Relaxed structures from a DFT study of the etch step *IrF4 + *F → IrF5(g) (the Ir is an adatom, and takes F from the terrace) on Ir(111) with 3.9 F per nm² on its terrace

They can include metastable forms and reference structures, such as a clean host or a free molecule. Learned potentials proposed many of the starting structures, and made any amorphous part.

A slab (8 F and 65 Ir atoms), relaxed in r2SCAN+rVV10 with the first 32 atoms held:
73
Lattice="10.8437 0 0 -5.4218 9.3909 0 0 0 22.5" pbc="T T F"
Ir 0 1.565 6
Ir 2.711 1.565 6
Ir 5.422 1.565 6
Ir 8.133 1.565 6
Ir -1.355 3.913 6
Ir 1.355 3.913 6
Ir 4.066 3.913 6
Ir 6.777 3.913 6
Ir -2.711 6.261 6
Ir 0 6.261 6
Ir 2.711 6.261 6
Ir 5.422 6.261 6
Ir -4.066 8.608 6
Ir -1.355 8.608 6
Ir 1.355 8.608 6
Ir 4.066 8.608 6
Ir 1.355 0.783 8.213
Ir 4.066 0.783 8.213
Ir 6.777 0.783 8.213
Ir 9.488 0.783 8.213
Ir 0 3.13 8.213
Ir 2.711 3.13 8.213
Ir 5.422 3.13 8.213
Ir 8.133 3.13 8.213
Ir -1.356 5.478 8.213
Ir 1.355 5.478 8.213
Ir 4.066 5.478 8.213
Ir 6.777 5.478 8.213
Ir -2.711 7.826 8.213
Ir 0 7.826 8.213
Ir 2.711 7.826 8.213
Ir 5.422 7.826 8.213
Ir 2.691 0.011 10.428
Ir 5.421 0.002 10.386
Ir 8.13 0.013 10.446
Ir 1.359 2.348 10.399
Ir 4.051 2.342 10.396
Ir 6.789 2.34 10.402
Ir 9.476 2.354 10.433
Ir -2.7 4.691 10.402
Ir -0.018 4.697 10.419
Ir 2.7 4.712 10.383
Ir 5.428 4.697 10.365
Ir -1.345 7.039 10.408
Ir -4.063 7.06 10.401
Ir 1.352 7.065 10.403
Ir 4.06 7.054 10.395
Ir 5.417 9.38 10.432
Ir 5.412 1.581 12.538
Ir 1.374 3.907 12.541
Ir 4.071 3.938 12.546
Ir 5.43 6.224 12.55
Ir -1.361 8.601 12.544
Ir 0.015 1.583 12.553
Ir 2.726 1.585 12.609
Ir 8.12 1.586 12.608
Ir -1.36 3.926 12.609
Ir 6.741 3.931 12.55
Ir 2.725 6.23 12.559
Ir -2.725 6.263 12.552
Ir -0.025 6.254 12.606
Ir -4.064 8.596 12.607
Ir 1.322 8.608 12.636
Ir 4.095 8.607 12.597
F 2.73 1.629 14.537
F 8.131 1.566 14.525
F -1.347 3.978 14.531
F -4.111 8.568 14.53
F 0.422 6.254 14.726
F 3.859 8.315 14.694
F 0.988 8.853 14.741
Ir 2.162 7.247 14.795
F 3.168 5.826 15.519

A slab (8 F and 65 Ir atoms), relaxed in r2SCAN+rVV10 with the first 32 atoms held:
73
Lattice="10.8437 0 0 -5.4218 9.3909 0 0 0 22.5" pbc="T T F"
Ir 0 1.565 6
Ir 2.711 1.565 6
Ir 5.422 1.565 6
Ir 8.133 1.565 6
Ir -1.355 3.913 6
Ir 1.355 3.913 6
Ir 4.066 3.913 6
Ir 6.777 3.913 6
Ir -2.711 6.261 6
Ir 0 6.261 6
Ir 2.711 6.261 6
Ir 5.422 6.261 6
Ir -4.066 8.608 6
Ir -1.355 8.608 6
Ir 1.355 8.608 6
Ir 4.066 8.608 6
Ir 1.355 0.783 8.213
Ir 4.066 0.783 8.213
Ir 6.777 0.783 8.213
Ir 9.488 0.783 8.213
Ir 0 3.13 8.213
Ir 2.711 3.13 8.213
Ir 5.422 3.13 8.213
Ir 8.133 3.13 8.213
Ir -1.356 5.478 8.213
Ir 1.355 5.478 8.213
Ir 4.066 5.478 8.213
Ir 6.777 5.478 8.213
Ir -2.711 7.826 8.213
Ir 0 7.826 8.213
Ir 2.711 7.826 8.213
Ir 5.422 7.826 8.213
Ir -1.351 2.344 10.36
Ir 1.368 2.343 10.402
Ir 4.047 2.342 10.399
Ir 6.765 2.345 10.368
Ir -2.684 4.69 10.415
Ir -0.005 4.716 10.397
Ir 2.697 4.711 10.389
Ir 5.428 4.704 10.362
Ir -4.06 7.071 10.407
Ir -1.346 7.058 10.441
Ir 1.352 7.076 10.418
Ir 4.073 7.058 10.392
Ir -0.018 9.384 10.424
Ir 2.71 9.388 10.404
Ir 0.004 0.018 10.472
Ir 2.708 0.003 10.469
Ir 5.442 1.609 12.543
Ir 8.095 1.587 12.532
Ir 1.399 3.933 12.522
Ir 4.085 3.941 12.546
Ir 5.431 6.219 12.546
Ir -0.042 1.598 12.568
Ir 2.722 1.604 12.605
Ir -1.4 3.897 12.583
Ir 6.764 3.913 12.559
Ir -2.733 6.22 12.559
Ir -0.013 6.226 12.606
Ir 2.738 6.242 12.561
Ir -4.082 8.59 12.609
Ir -1.358 8.602 12.605
Ir 1.36 8.618 12.646
Ir 4.081 8.614 12.602
F -0.458 2.868 14.269
F 2.66 1.677 14.518
F -4.149 8.569 14.52
F -1.354 8.552 14.514
F 0.382 6.253 14.714
F 3.85 8.27 14.723
F 1.279 9.022 14.744
Ir 2.141 7.226 14.807
F 2.929 5.663 15.514

A slab (8 F and 65 Ir atoms), relaxed in r2SCAN+rVV10 with the first 32 atoms held:
73
Lattice="10.8437 0 0 -5.4218 9.3909 0 0 0 22.5" pbc="T T F"
Ir 0 1.565 6
Ir 2.711 1.565 6
Ir 5.422 1.565 6
Ir 8.133 1.565 6
Ir -1.355 3.913 6
Ir 1.355 3.913 6
Ir 4.066 3.913 6
Ir 6.777 3.913 6
Ir -2.711 6.261 6
Ir 0 6.261 6
Ir 2.711 6.261 6
Ir 5.422 6.261 6
Ir -4.066 8.608 6
Ir -1.355 8.608 6
Ir 1.355 8.608 6
Ir 4.066 8.608 6
Ir 1.355 0.783 8.213
Ir 4.066 0.783 8.213
Ir 6.777 0.783 8.213
Ir 9.488 0.783 8.213
Ir 0 3.13 8.213
Ir 2.711 3.13 8.213
Ir 5.422 3.13 8.213
Ir 8.133 3.13 8.213
Ir -1.356 5.478 8.213
Ir 1.355 5.478 8.213
Ir 4.066 5.478 8.213
Ir 6.777 5.478 8.213
Ir -2.711 7.826 8.213
Ir 0 7.826 8.213
Ir 2.711 7.826 8.213
Ir 5.422 7.826 8.213
Ir 8.134 0.001 10.402
Ir 1.369 2.347 10.401
Ir 4.044 2.342 10.399
Ir 6.767 2.345 10.372
Ir -1.349 2.363 10.396
Ir -2.7 4.698 10.399
Ir -0.017 4.708 10.422
Ir 2.7 4.714 10.385
Ir 5.424 4.7 10.364
Ir 4.062 7.05 10.394
Ir -4.063 7.061 10.403
Ir -1.349 7.056 10.439
Ir 1.349 7.07 10.415
Ir -0.018 9.383 10.421
Ir 5.422 9.38 10.427
Ir 2.706 0.001 10.463
Ir -0.017 1.584 12.548
Ir 5.449 1.605 12.542
Ir 8.12 1.589 12.545
Ir 1.368 3.904 12.542
Ir 4.075 3.938 12.547
Ir 5.429 6.218 12.548
Ir 2.717 1.601 12.605
Ir -1.371 3.901 12.613
Ir 6.756 3.907 12.554
Ir -2.741 6.233 12.553
Ir -0.011 6.234 12.604
Ir 2.732 6.234 12.561
Ir -4.089 8.592 12.602
Ir -1.359 8.602 12.601
Ir 1.363 8.625 12.642
Ir 4.084 8.623 12.597
F 2.695 1.656 14.522
F -1.363 3.905 14.548
F -1.359 8.547 14.509
F -4.157 8.569 14.515
F 0.385 6.279 14.701
F 3.861 8.274 14.721
F 1.28 9.024 14.745
Ir 2.149 7.235 14.8
F 2.94 5.682 15.52

A slab (3 F and 64 Ir atoms), relaxed in r2SCAN+rVV10 with the first 32 atoms held:
67
Lattice="10.8437 0 0 -5.4218 9.3909 0 0 0 22.5" pbc="T T F"
Ir 0 1.565 6
Ir 2.711 1.565 6
Ir 5.422 1.565 6
Ir 8.133 1.565 6
Ir -1.355 3.913 6
Ir 1.355 3.913 6
Ir 4.066 3.913 6
Ir 6.777 3.913 6
Ir -2.711 6.261 6
Ir 0 6.261 6
Ir 2.711 6.261 6
Ir 5.422 6.261 6
Ir -4.066 8.608 6
Ir -1.355 8.608 6
Ir 1.355 8.608 6
Ir 4.066 8.608 6
Ir 1.355 0.783 8.213
Ir 4.066 0.783 8.213
Ir 6.777 0.783 8.213
Ir 9.488 0.783 8.213
Ir 0 3.13 8.213
Ir 2.711 3.13 8.213
Ir 5.422 3.13 8.213
Ir 8.133 3.13 8.213
Ir -1.356 5.478 8.213
Ir 1.355 5.478 8.213
Ir 4.066 5.478 8.213
Ir 6.777 5.478 8.213
Ir -2.711 7.826 8.213
Ir 0 7.826 8.213
Ir 2.711 7.826 8.213
Ir 5.422 7.826 8.213
Ir 2.694 0.01 10.449
Ir 5.414 0.002 10.383
Ir 8.134 0.004 10.379
Ir 1.366 2.341 10.42
Ir 4.048 2.337 10.414
Ir -1.354 2.361 10.41
Ir 6.772 2.351 10.381
Ir -2.701 4.691 10.408
Ir -0.016 4.687 10.41
Ir 2.704 4.696 10.384
Ir 5.422 4.698 10.376
Ir -1.362 7.047 10.386
Ir 1.351 7.043 10.38
Ir 4.064 7.046 10.384
Ir -4.067 7.06 10.411
Ir -5.411 9.386 10.413
Ir 8.116 1.55 12.559
Ir -0.024 1.567 12.555
Ir 2.723 1.585 12.62
Ir 5.446 1.559 12.559
Ir -1.361 3.915 12.625
Ir 1.365 3.937 12.557
Ir 4.076 3.939 12.558
Ir 6.755 3.908 12.556
Ir 5.407 6.241 12.557
Ir -2.704 6.261 12.555
Ir 0.01 6.279 12.56
Ir 2.71 6.264 12.565
Ir -4.083 8.589 12.619
Ir -1.318 8.59 12.562
Ir 1.358 8.608 12.565
Ir 4.038 8.603 12.559
F 2.727 1.631 14.547
F -4.125 8.555 14.548
F -1.367 3.909 14.565

A slab (3 F and 64 Ir atoms), relaxed in r2SCAN+rVV10 with the first 32 atoms held:
67
Lattice="10.8437 0 0 -5.4218 9.3909 0 0 0 22.5" pbc="T T F"
Ir 0 1.565 6
Ir 2.711 1.565 6
Ir 5.422 1.565 6
Ir 8.133 1.565 6
Ir -1.355 3.913 6
Ir 1.355 3.913 6
Ir 4.066 3.913 6
Ir 6.777 3.913 6
Ir -2.711 6.261 6
Ir 0 6.261 6
Ir 2.711 6.261 6
Ir 5.422 6.261 6
Ir -4.066 8.608 6
Ir -1.355 8.608 6
Ir 1.355 8.608 6
Ir 4.066 8.608 6
Ir 1.355 0.783 8.213
Ir 4.066 0.783 8.213
Ir 6.777 0.783 8.213
Ir 9.488 0.783 8.213
Ir 0 3.13 8.213
Ir 2.711 3.13 8.213
Ir 5.422 3.13 8.213
Ir 8.133 3.13 8.213
Ir -1.356 5.478 8.213
Ir 1.355 5.478 8.213
Ir 4.066 5.478 8.213
Ir 6.777 5.478 8.213
Ir -2.711 7.826 8.213
Ir 0 7.826 8.213
Ir 2.711 7.826 8.213
Ir 5.422 7.826 8.213
Ir 5.417 0.001 10.381
Ir 8.132 0.015 10.413
Ir 4.062 2.35 10.376
Ir 6.789 2.34 10.412
Ir 9.471 2.339 10.411
Ir 1.351 2.351 10.382
Ir -0.003 4.696 10.385
Ir 2.708 4.714 10.413
Ir 5.42 4.697 10.381
Ir 8.127 4.697 10.384
Ir -1.358 7.046 10.384
Ir 1.369 7.038 10.411
Ir 4.051 7.042 10.413
Ir -4.072 7.062 10.411
Ir -5.415 9.384 10.413
Ir -2.729 9.384 10.413
Ir 0.014 1.583 12.556
Ir 2.72 1.589 12.559
Ir 5.397 1.561 12.558
Ir 8.129 1.569 12.625
Ir -1.351 3.934 12.561
Ir 1.341 3.897 12.56
Ir 4.081 3.895 12.559
Ir 6.771 3.931 12.559
Ir -2.698 6.247 12.562
Ir 5.428 6.237 12.556
Ir -0.019 6.256 12.561
Ir 2.709 6.258 12.624
Ir -4.063 8.609 12.624
Ir -1.338 8.604 12.561
Ir 1.33 8.613 12.555
Ir 4.066 8.61 12.554
F 8.14 1.556 14.563
F 2.718 6.276 14.562
F -4.099 8.611 14.562

A slab (3 F and 64 Ir atoms), relaxed in r2SCAN+rVV10 with the first 32 atoms held:
67
Lattice="10.8437 0 0 -5.4218 9.3909 0 0 0 22.5" pbc="T T F"
Ir 0 1.565 6
Ir 2.711 1.565 6
Ir 5.422 1.565 6
Ir 8.133 1.565 6
Ir -1.355 3.913 6
Ir 1.355 3.913 6
Ir 4.066 3.913 6
Ir 6.777 3.913 6
Ir -2.711 6.261 6
Ir 0 6.261 6
Ir 2.711 6.261 6
Ir 5.422 6.261 6
Ir -4.066 8.608 6
Ir -1.355 8.608 6
Ir 1.355 8.608 6
Ir 4.066 8.608 6
Ir 1.355 0.783 8.213
Ir 4.066 0.783 8.213
Ir 6.777 0.783 8.213
Ir 9.488 0.783 8.213
Ir 0 3.13 8.213
Ir 2.711 3.13 8.213
Ir 5.422 3.13 8.213
Ir 8.133 3.13 8.213
Ir -1.356 5.478 8.213
Ir 1.355 5.478 8.213
Ir 4.066 5.478 8.213
Ir 6.777 5.478 8.213
Ir -2.711 7.826 8.213
Ir 0 7.826 8.213
Ir 2.711 7.826 8.213
Ir 5.422 7.826 8.213
Ir -0.003 0.02 10.411
Ir 2.709 0.001 10.386
Ir 5.419 0.014 10.417
Ir 8.128 0.001 10.387
Ir -1.345 2.345 10.408
Ir 1.34 2.346 10.406
Ir 4.075 2.342 10.411
Ir 6.763 2.343 10.411
Ir -0.003 4.711 10.416
Ir 2.707 4.693 10.381
Ir 5.418 4.697 10.383
Ir 8.13 4.694 10.382
Ir -4.069 7.049 10.379
Ir -1.342 7.039 10.411
Ir 1.337 7.04 10.411
Ir 4.063 7.049 10.379
Ir 0 1.566 12.622
Ir 2.708 1.558 12.556
Ir 5.42 1.569 12.627
Ir 8.133 1.558 12.556
Ir -1.381 3.916 12.555
Ir 1.38 3.918 12.556
Ir 4.063 3.936 12.559
Ir 6.78 3.936 12.559
Ir -2.733 6.257 12.559
Ir -0.001 6.262 12.623
Ir 2.732 6.256 12.56
Ir 5.421 6.264 12.564
Ir -4.057 8.592 12.56
Ir -1.379 8.611 12.557
Ir 1.377 8.614 12.558
Ir 4.057 8.589 12.56
F 0 1.587 14.562
F 5.415 1.581 14.566
F -0.001 6.272 14.561

A molecule (5 F and 1 Ir atoms, net moment 2 μB), relaxed in r2SCAN+rVV10:
6
pbc="F F F"
Ir 0.109 0.062 0.062
F 1.356 -0.502 -1.179
F -0.971 0.716 1.413
F 1.433 1.146 0.749
F -0.575 -1.667 0.021
F -1.352 0.245 -1.065

A slab (8 F and 65 Ir atoms), relaxed in r2SCAN+rVV10 with the first 32 atoms held:
73
Lattice="10.8437 0 0 -5.4218 9.3909 0 0 0 22.5" pbc="T T F"
Ir 0 1.565 6
Ir 2.711 1.565 6
Ir 5.422 1.565 6
Ir 8.133 1.565 6
Ir -1.355 3.913 6
Ir 1.355 3.913 6
Ir 4.066 3.913 6
Ir 6.777 3.913 6
Ir -2.711 6.261 6
Ir 0 6.261 6
Ir 2.711 6.261 6
Ir 5.422 6.261 6
Ir -4.066 8.608 6
Ir -1.355 8.608 6
Ir 1.355 8.608 6
Ir 4.066 8.608 6
Ir 1.355 0.783 8.213
Ir 4.066 0.783 8.213
Ir 6.777 0.783 8.213
Ir 9.488 0.783 8.213
Ir 0 3.13 8.213
Ir 2.711 3.13 8.213
Ir 5.422 3.13 8.213
Ir 8.133 3.13 8.213
Ir -1.356 5.478 8.213
Ir 1.355 5.478 8.213
Ir 4.066 5.478 8.213
Ir 6.777 5.478 8.213
Ir -2.711 7.826 8.213
Ir 0 7.826 8.213
Ir 2.711 7.826 8.213
Ir 5.422 7.826 8.213
Ir -0.012 0.023 10.435
Ir 2.702 0.009 10.369
Ir 5.427 0.009 10.367
Ir 8.149 0.003 10.402
Ir -1.338 2.359 10.443
Ir 4.063 2.351 10.409
Ir 6.782 2.364 10.402
Ir -0.021 4.689 10.409
Ir 2.712 4.701 10.405
Ir 5.419 4.684 10.426
Ir 8.127 4.675 10.428
Ir -1.364 7.04 10.363
Ir 1.354 7.046 10.369
Ir 6.772 7.047 10.368
Ir 4.068 7.063 10.398
Ir 1.376 2.371 10.467
Ir 5.44 1.52 12.55
Ir -2.706 6.301 12.547
Ir -0.002 6.303 12.537
Ir 2.703 6.293 12.541
Ir 5.436 6.279 12.548
Ir -4.047 8.573 12.543
Ir -1.343 8.596 12.538
Ir -0.009 1.549 12.619
Ir 2.753 1.506 12.614
Ir 8.107 1.544 12.555
Ir -1.376 3.928 12.598
Ir 4.078 3.931 12.603
Ir 6.76 3.915 12.602
Ir 1.351 3.977 12.632
Ir 1.336 8.603 12.554
Ir 4.06 8.601 12.616
F -1.395 3.918 14.511
F 6.687 3.913 14.522
F 4.069 8.611 14.548
F 0.334 1.714 14.7
F 3.813 3.719 14.711
F 1.213 4.498 14.743
F 2.963 0.965 14.844
Ir 2.075 2.718 14.787
F 2.101 2.733 16.678

A slab (8 F and 65 Ir atoms), relaxed in r2SCAN+rVV10 with the first 32 atoms held:
73
Lattice="10.8437 0 0 -5.4218 9.3909 0 0 0 22.5" pbc="T T F"
Ir 0 1.565 6
Ir 2.711 1.565 6
Ir 5.422 1.565 6
Ir 8.133 1.565 6
Ir -1.355 3.913 6
Ir 1.355 3.913 6
Ir 4.066 3.913 6
Ir 6.777 3.913 6
Ir -2.711 6.261 6
Ir 0 6.261 6
Ir 2.711 6.261 6
Ir 5.422 6.261 6
Ir -4.066 8.608 6
Ir -1.355 8.608 6
Ir 1.355 8.608 6
Ir 4.066 8.608 6
Ir 1.355 0.783 8.213
Ir 4.066 0.783 8.213
Ir 6.777 0.783 8.213
Ir 9.488 0.783 8.213
Ir 0 3.13 8.213
Ir 2.711 3.13 8.213
Ir 5.422 3.13 8.213
Ir 8.133 3.13 8.213
Ir -1.356 5.478 8.213
Ir 1.355 5.478 8.213
Ir 4.066 5.478 8.213
Ir 6.777 5.478 8.213
Ir -2.711 7.826 8.213
Ir 0 7.826 8.213
Ir 2.711 7.826 8.213
Ir 5.422 7.826 8.213
Ir 8.12 -0.001 10.396
Ir 4.066 2.346 10.365
Ir -1.357 2.375 10.399
Ir 1.349 2.354 10.37
Ir 6.778 2.355 10.372
Ir -2.698 4.71 10.434
Ir 2.705 4.701 10.401
Ir 5.425 4.703 10.372
Ir -1.375 7.036 10.419
Ir 4.047 7.036 10.407
Ir -4.057 7.052 10.427
Ir -5.418 9.385 10.392
Ir -2.725 9.385 10.395
Ir 0.007 9.383 10.399
Ir 0.021 4.722 10.459
Ir 1.344 7.061 10.453
Ir -0.012 1.557 12.536
Ir 2.729 1.587 12.536
Ir 8.135 1.586 12.55
Ir 5.397 6.243 12.549
Ir 4.078 8.619 12.546
Ir -1.356 8.653 12.542
Ir 5.412 1.59 12.552
Ir -1.372 3.877 12.62
Ir 1.393 3.865 12.598
Ir 4.098 3.896 12.551
Ir 6.75 3.889 12.554
Ir -2.749 6.257 12.595
Ir -0.017 6.302 12.646
Ir 2.754 6.264 12.618
Ir -4.073 8.637 12.602
Ir 1.371 8.666 12.603
F -2.844 6.188 14.507
F -4.098 8.698 14.527
F 1.45 8.751 14.527
F -1.004 4.015 14.717
F 2.467 6.037 14.719
F -0.262 6.724 14.704
Ir 0.738 5.014 14.79
F 1.717 3.323 14.914
F 0.744 5.033 16.68

A slab (8 F and 65 Ir atoms), relaxed in r2SCAN+rVV10 with the first 32 atoms held:
73
Lattice="10.8437 0 0 -5.4218 9.3909 0 0 0 22.5" pbc="T T F"
Ir 0 1.565 6
Ir 2.711 1.565 6
Ir 5.422 1.565 6
Ir 8.133 1.565 6
Ir -1.355 3.913 6
Ir 1.355 3.913 6
Ir 4.066 3.913 6
Ir 6.777 3.913 6
Ir -2.711 6.261 6
Ir 0 6.261 6
Ir 2.711 6.261 6
Ir 5.422 6.261 6
Ir -4.066 8.608 6
Ir -1.355 8.608 6
Ir 1.355 8.608 6
Ir 4.066 8.608 6
Ir 1.355 0.783 8.213
Ir 4.066 0.783 8.213
Ir 6.777 0.783 8.213
Ir 9.488 0.783 8.213
Ir 0 3.13 8.213
Ir 2.711 3.13 8.213
Ir 5.422 3.13 8.213
Ir 8.133 3.13 8.213
Ir -1.356 5.478 8.213
Ir 1.355 5.478 8.213
Ir 4.066 5.478 8.213
Ir 6.777 5.478 8.213
Ir -2.711 7.826 8.213
Ir 0 7.826 8.213
Ir 2.711 7.826 8.213
Ir 5.422 7.826 8.213
Ir 1.317 2.337 10.412
Ir 4.057 2.348 10.363
Ir 6.789 2.346 10.389
Ir -1.355 2.366 10.395
Ir -2.694 4.695 10.404
Ir 2.704 4.707 10.406
Ir 5.418 4.709 10.366
Ir -1.359 7.046 10.383
Ir -4.068 7.056 10.393
Ir -2.723 9.383 10.389
Ir 0.01 9.388 10.399
Ir 2.699 9.387 10.399
Ir 5.426 9.382 10.387
Ir 0.022 4.718 10.46
Ir 1.343 7.06 10.455
Ir 4.04 7.066 10.452
Ir 2.739 1.583 12.535
Ir 8.079 1.615 12.538
Ir 4.101 3.897 12.549
Ir -2.738 6.256 12.542
Ir -1.361 8.632 12.537
Ir 0.012 1.554 12.555
Ir 5.4 1.595 12.553
Ir -1.395 3.911 12.619
Ir 1.391 3.875 12.611
Ir 6.754 3.927 12.56
Ir 5.425 6.235 12.556
Ir -0.045 6.297 12.64
Ir 2.749 6.257 12.619
Ir -4.038 8.599 12.598
Ir 4.095 8.6 12.569
Ir 1.353 8.656 12.605
F 9.78 0.634 14.206
F -4.035 8.619 14.53
F 1.445 8.736 14.525
F -1.036 4.017 14.729
F 2.426 6.059 14.716
F -0.411 6.684 14.745
Ir 0.696 5.04 14.795
F 1.764 3.394 14.871
F 0.697 5.047 16.686
